Relaxed surfaces of Ti5N8Al2H2 (P-3m1)

Miller indices refer to the conventional cell with roughly a = 3.0 Å, c = 20.3 Å. A slab's termination, or an adsorbate's site, needn't be the most stable one. Unless it was free, the lattice is the bulk crystal's, which may come from another functional.

A (0001) slab (2 Al, 2 H, 8 N and 5 Ti atoms), relaxed in r2SCAN with the first 9 atoms held:
17
Lattice="3.0369 0 0 -1.5184 2.63 0 0 0 33.5693" pbc="T T F"
Ti 1.518 0.877 11.931
N 0 0 13.153
Ti 0 1.753 14.366
N 1.518 0.877 15.585
Ti 0 0 16.785
N 0 1.753 17.984
Ti 1.518 0.877 19.203
N 0 0 20.416
Ti 0 1.753 21.639
H 1.518 0.877 7.36
N 1.518 0.877 8.38
Al 0 1.753 9.07
N 0 1.753 10.867
N 1.518 0.877 22.702
Al 1.518 0.877 24.5
N 0 1.753 25.19
H 0 1.753 26.209
